Relaxed surfaces of NiNd2Sb2 (P-4m2)

Miller indices refer to the conventional cell with roughly a = 4.5 Å, c = 6.5 Å. A slab's termination, or an adsorbate's site, needn't be the most stable one. Unless it was free, the lattice is the bulk crystal's, which may come from another functional.

A (001) slab (4 Nd, 2 Ni and 4 Sb atoms), relaxed in RPBE:
10
Lattice="4.5741 0 0 0 4.5741 0 0 0 25.787" pbc="T T F"
Nd 2.287 0 7.88
Sb 0 2.287 8.034
Ni 0 0 9.573
Sb 2.287 0 11.095
Nd 0 2.287 11.401
Nd 2.287 0 14.386
Sb 0 2.287 14.692
Ni 0 0 16.214
Sb 2.287 0 17.753
Nd 0 2.287 17.907

A (001) slab with H added as an adsorbate (1 H, 8 Nd, 4 Ni and 8 Sb atoms), relaxed in RPBE with the first 12 atoms held:
21
Lattice="4.5741 4.5741 0 -4.5741 4.5741 0 0 0 25.787" pbc="T T F"
Nd -2.287 4.574 6.63
Nd 2.287 4.574 6.63
Sb 0 2.287 6.784
Sb 0 6.861 6.784
Ni 0 0 8.323
Ni 0 4.574 8.323
Sb -2.287 4.574 9.845
Sb 2.287 4.574 9.845
Nd 0 2.287 10.151
Nd 0 6.861 10.151
Nd -2.287 4.574 13.136
Nd 2.287 4.574 13.136
Sb -0.006 2.293 13.458
Sb 0.006 6.867 13.458
Ni -4.526 4.591 15.019
Ni -0.048 4.591 15.019
Sb -2.287 4.824 16.449
Sb 2.287 4.477 16.517
Nd -0.121 2.304 16.68
Nd 0.121 6.878 16.68
H -2.287 3.024 17.241

A (001) slab with H added as an adsorbate (1 H, 8 Nd, 4 Ni and 8 Sb atoms), relaxed in RPBE with the first 12 atoms held:
21
Lattice="4.5741 4.5741 0 -4.5741 4.5741 0 0 0 25.787" pbc="T T F"
Nd -2.287 4.574 6.63
Nd 2.287 4.574 6.63
Sb 0 2.287 6.784
Sb 0 6.861 6.784
Ni 0 0 8.323
Ni 0 4.574 8.323
Sb -2.287 4.574 9.845
Sb 2.287 4.574 9.845
Nd 0 2.287 10.151
Nd 0 6.861 10.151
Nd -2.287 4.574 13.136
Nd 2.287 4.574 13.136
Sb 0 2.284 13.499
Sb 0 6.864 13.499
Ni 0 4.574 14.946
Ni 0 0 14.957
Sb -2.441 4.574 16.428
Sb 2.441 4.574 16.428
Nd 0 2.552 16.882
Nd 0 6.597 16.882
H 0 4.574 18.157

A (001) slab with H added as an adsorbate (1 H, 8 Nd, 4 Ni and 8 Sb atoms), relaxed in RPBE with the first 12 atoms held:
21
Lattice="4.5741 4.5741 0 -4.5741 4.5741 0 0 0 25.787" pbc="T T F"
Nd -2.287 4.574 6.63
Nd 2.287 4.574 6.63
Sb 0 2.287 6.784
Sb 0 6.861 6.784
Ni 0 0 8.323
Ni 0 4.574 8.323
Sb -2.287 4.574 9.845
Sb 2.287 4.574 9.845
Nd 0 2.287 10.151
Nd 0 6.861 10.151
Nd -2.287 4.574 13.136
Nd 2.287 4.574 13.136
Sb -0.001 2.29 13.508
Sb 0 6.861 13.485
Ni -0.001 4.606 14.984
Ni -0.001 9.111 14.981
Sb -2.295 4.585 16.416
Sb 2.295 4.583 16.417
Nd 0.004 6.861 16.775
Nd -0.002 2.31 16.991
H -0.152 2.574 19.083

A (001) slab with CH3 added as an adsorbate (1 C, 3 H, 8 Nd, 4 Ni and 8 Sb atoms), relaxed in RPBE with the first 12 atoms held:
24
Lattice="4.5741 4.5741 0 -4.5741 4.5741 0 0 0 25.787" pbc="T T F"
Nd -2.287 4.574 6.63
Nd 2.287 4.574 6.63
Sb 0 2.287 6.784
Sb 0 6.861 6.784
Ni 0 0 8.323
Ni 0 4.574 8.323
Sb -2.287 4.574 9.845
Sb 2.287 4.574 9.845
Nd 0 2.287 10.151
Nd 0 6.861 10.151
Nd -2.287 4.574 13.136
Nd 2.287 4.574 13.136
Sb 0 2.287 13.477
Sb -0.001 6.859 13.518
Ni -0.001 0.034 14.984
Ni -0.001 4.539 14.988
Sb -2.292 4.566 16.418
Sb 2.291 4.566 16.417
Nd -0.001 2.283 16.748
Nd -0.002 6.843 17.079
C 0.009 6.752 19.558
H 0.086 5.726 19.958
H -0.912 7.188 19.988
H 0.855 7.321 19.985

A (001) slab (8 Nd, 4 Ni and 8 Sb atoms), relaxed in RPBE with the first 12 atoms held:
20
Lattice="4.5741 4.5741 0 -4.5741 4.5741 0 0 0 25.787" pbc="T T F"
Nd -2.287 4.574 6.63
Nd 2.287 4.574 6.63
Sb 0 2.287 6.784
Sb 0 6.861 6.784
Ni 0 0 8.323
Ni 0 4.574 8.323
Sb -2.287 4.574 9.845
Sb 2.287 4.574 9.845
Nd 0 2.287 10.151
Nd 0 6.861 10.151
Nd -2.287 4.574 13.136
Nd 2.287 4.574 13.136
Sb 0 2.287 13.449
Sb 0 6.861 13.449
Ni 0 0.002 14.961
Ni 0 4.572 14.961
Sb -2.287 4.574 16.503
Sb 2.287 4.574 16.503
Nd 0 2.287 16.656
Nd 0 6.861 16.653
